Relaxed structures: C2/m NbTe2(20-1) on Fm-3m Au(111)

4 cells of NbTe2(20-1) on 21 of Au(111), with [010] along [2-31]; the film is strained by +4.6% and +2.6% in the plane and −2.8% along its normal. The learned potential PET-MAD placed the film on the substrate, for up to three pairs of terminations. DFT then relaxed up to 6 Å on each side of the interface, with the rest of the substrate held and the rest of the film rigid, and the same atoms of each slab alone.

The interface (105 Au, 24 Nb and 48 Te atoms), relaxed in r2SCAN+rVV10:
177
Lattice="-1.4537 7.5535 0 -18.8978 -7.5535 0 0 0 35.84" pbc="T T F"
Au -18.896 -5.878 6.694
Au -15.989 -5.878 6.694
Au -17.443 -3.36 6.694
Au -14.535 -3.36 6.694
Au -11.628 -3.36 6.694
Au -8.721 -3.36 6.694
Au -18.896 -0.842 6.694
Au -15.989 -0.842 6.694
Au -13.082 -0.842 6.694
Au -10.174 -0.842 6.694
Au -7.267 -0.842 6.694
Au -4.36 -0.842 6.694
Au -14.535 1.676 6.694
Au -11.628 1.676 6.694
Au -8.721 1.676 6.694
Au -5.813 1.676 6.694
Au -2.906 1.676 6.694
Au -7.267 4.194 6.694
Au -4.36 4.194 6.694
Au -1.452 4.194 6.694
Au -2.906 6.712 6.694
Au -17.444 -5.04 9.122
Au -14.537 -5.04 9.122
Au -18.898 -2.522 9.122
Au -15.99 -2.522 9.122
Au -13.083 -2.522 9.122
Au -10.176 -2.522 9.122
Au -7.268 -2.522 9.122
Au -17.444 -0.004 9.122
Au -14.537 -0.004 9.122
Au -11.629 -0.004 9.122
Au -8.722 -0.004 9.122
Au -5.814 -0.004 9.122
Au -2.907 -0.004 9.122
Au -13.083 2.514 9.122
Au -10.176 2.514 9.122
Au -7.268 2.514 9.122
Au -4.361 2.514 9.122
Au -1.454 2.514 9.122
Au -5.814 5.032 9.122
Au -2.907 5.032 9.122
Au -1.454 7.55 9.122
Au -17.444 -6.714 11.493
Au -18.898 -4.196 11.493
Au -15.99 -4.196 11.493
Au -13.083 -4.196 11.493
Au -17.444 -1.679 11.493
Au -14.537 -1.679 11.493
Au -11.629 -1.679 11.493
Au -8.722 -1.679 11.493
Au -5.815 -1.679 11.493
Au -15.99 0.839 11.493
Au -13.083 0.839 11.493
Au -10.176 0.839 11.493
Au -7.268 0.839 11.493
Au -4.361 0.839 11.493
Au -1.454 0.839 11.493
Au -11.629 3.357 11.493
Au -8.722 3.357 11.493
Au -5.815 3.357 11.493
Au -2.907 3.357 11.493
Au -4.361 5.875 11.493
Au -1.454 5.875 11.493
Au -14.554 -3.362 13.835
Au -11.651 -3.341 13.827
Au -8.689 -3.325 13.842
Au -18.902 -0.85 13.847
Au -16.006 -0.853 13.836
Au -10.165 -0.84 13.814
Au -7.253 -0.848 13.843
Au -4.375 -0.848 13.83
Au -14.545 1.68 13.802
Au -11.61 1.686 13.814
Au -8.709 1.706 13.839
Au -2.912 1.706 13.818
Au -4.399 4.189 13.822
Au -1.433 4.204 13.802
Au -2.91 6.741 13.8
Au -18.868 -5.862 13.891
Au -16.007 -5.917 13.877
Au -17.423 -3.406 13.855
Au -13.089 -0.838 13.859
Au -5.865 1.694 13.853
Au -7.283 4.198 13.959
Au -2.906 0.02 16.132
Au -13.08 2.503 16.125
Au -2.899 5.048 16.095
Au -14.549 -5.046 16.171
Au -18.869 -2.571 16.187
Au -16.026 -2.539 16.246
Au -13.125 -2.549 16.226
Au -10.188 -2.498 16.157
Au -20.343 -0.02 16.205
Au -14.591 -0.037 16.155
Au -11.61 0.014 16.162
Au -8.712 0.047 16.169
Au -5.834 -0.002 16.191
Au -1.457 2.533 16.179
Au -10.163 2.574 16.175
Au -4.419 2.558 16.166
Au -17.483 -0.075 16.295
Au -5.812 5.062 16.282
Au -17.38 -5.08 16.403
Au -7.303 -2.436 16.398
Au -7.336 2.552 16.411
Te -14.625 1.078 18.71
Te -4.421 1.067 18.667
Te -10.301 -4.003 18.779
Te -1.588 3.53 18.849
Te -11.053 -0.183 18.864
Te -0.817 -0.199 18.87
Te -13.678 -2.655 19.002
Te -5 4.888 19.002
Te -7.325 -1.528 19.215
Te -17.503 -1.415 19.201
Te -8.016 2.311 19.213
Te -16.841 -5.194 19.254
Nb -12.321 -4.695 20.691
Nb -15.649 -3.002 20.742
Nb -9.905 -1.991 20.661
Nb -13.217 -0.26 20.704
Nb -3.038 -0.279 20.688
Nb -16.36 0.731 20.744
Nb -6.16 0.712 20.718
Nb -0.484 1.813 20.707
Nb -10.667 1.855 20.665
Nb -3.633 2.811 20.697
Nb -1.175 5.594 20.697
Nb -6.911 4.484 20.787
Te -18.199 -3.539 22.126
Te -18.919 0.219 22.137
Te -8.745 0.214 22.072
Te -9.485 4.003 22.118
Te -11.849 -2.321 22.429
Te -3.142 5.216 22.422
Te -14.492 -4.776 22.57
Te -15.222 -0.973 22.605
Te -5.043 -1.003 22.598
Te -5.768 2.712 22.601
Te -12.424 1.491 22.694
Te -2.272 1.469 22.709
Te -16.98 -5.268 25.32
Te -17.707 -1.492 25.32
Te -7.531 -1.491 25.32
Te -8.258 2.285 25.32
Te -10.215 -3.972 25.391
Te -10.942 -0.195 25.391
Te -0.766 -0.195 25.391
Te -1.493 3.581 25.391
Te -13.995 -2.746 25.873
Te -14.722 1.031 25.873
Te -4.546 1.031 25.873
Te -5.273 4.808 25.873
Nb -16.63 -3.242 27.161
Nb -17.357 0.534 27.161
Nb -7.181 0.534 27.161
Nb -7.908 4.311 27.161
Nb -19.078 -5.679 27.25
Nb -12.071 -4.329 27.281
Nb -19.805 -1.902 27.25
Nb -9.629 -1.902 27.25
Nb -12.798 -0.552 27.281
Nb -2.622 -0.552 27.281
Nb -10.356 1.874 27.25
Nb -3.349 3.224 27.281
Te -14.713 -4.832 28.582
Te -15.439 -1.056 28.582
Te -5.264 -1.056 28.582
Te -5.99 2.721 28.582
Te -18.439 -3.597 29.112
Te -11.75 -2.312 29.146
Te -19.166 0.18 29.112
Te -8.991 0.18 29.112
Te -12.477 1.465 29.146
Te -2.301 1.465 29.146
Te -9.717 3.956 29.112
Te -3.028 5.242 29.146

The strained slab of C2/m NbTe2(20-1) alone (24 Nb and 48 Te atoms), relaxed in r2SCAN+rVV10:
72
Lattice="-1.4537 7.5535 0 -18.8978 -7.5535 0 0 0 24" pbc="T T F"
Te -10.038 -3.948 6.811
Te -10.764 -0.171 6.815
Te -0.589 -0.175 6.813
Te -1.317 3.604 6.805
Te -13.487 -2.653 6.881
Te -14.217 1.122 6.884
Te -4.042 1.124 6.887
Te -4.766 4.9 6.89
Te -16.512 -5.196 7.428
Te -17.238 -1.418 7.427
Te -7.064 -1.414 7.431
Te -7.788 2.361 7.436
Nb -19.175 -5.704 8.657
Nb -12.181 -4.356 8.742
Nb -19.898 -1.937 8.664
Nb -9.723 -1.931 8.665
Nb -12.9 -0.588 8.748
Nb -2.73 -0.578 8.748
Nb -10.45 1.851 8.666
Nb -3.448 3.189 8.746
Nb -15.322 -3.004 8.837
Nb -16.049 0.768 8.834
Nb -5.87 0.77 8.846
Nb -6.603 4.554 8.839
Te -17.983 -3.522 10.108
Te -18.713 0.257 10.102
Te -8.534 0.26 10.109
Te -9.263 4.033 10.111
Te -11.563 -2.284 10.588
Te -12.287 1.494 10.584
Te -2.111 1.493 10.583
Te -2.838 5.27 10.585
Te -14.276 -4.764 10.685
Te -15.002 -0.986 10.687
Te -4.824 -0.984 10.695
Te -5.552 2.795 10.688
Te -16.873 -5.258 13.357
Te -10.108 -3.962 13.428
Te -17.6 -1.481 13.357
Te -7.424 -1.481 13.357
Te -10.835 -0.185 13.428
Te -0.659 -0.185 13.428
Te -8.151 2.296 13.357
Te -1.386 3.592 13.428
Te -13.888 -2.735 13.91
Te -14.614 1.042 13.91
Te -4.439 1.042 13.91
Te -5.166 4.819 13.91
Nb -16.523 -3.232 15.198
Nb -17.25 0.545 15.198
Nb -7.074 0.545 15.198
Nb -7.801 4.322 15.198
Nb -18.971 -5.668 15.287
Nb -11.964 -4.318 15.318
Nb -19.697 -1.892 15.287
Nb -9.522 -1.892 15.287
Nb -12.691 -0.542 15.318
Nb -2.515 -0.542 15.318
Nb -10.248 1.885 15.287
Nb -3.242 3.235 15.318
Te -14.605 -4.822 16.619
Te -15.332 -1.045 16.619
Te -5.156 -1.045 16.619
Te -5.883 2.732 16.619
Te -18.332 -3.587 17.149
Te -19.059 0.19 17.149
Te -8.883 0.19 17.149
Te -9.61 3.967 17.149
Te -11.642 -2.301 17.183
Te -12.369 1.475 17.183
Te -2.193 1.475 17.183
Te -2.92 5.252 17.183
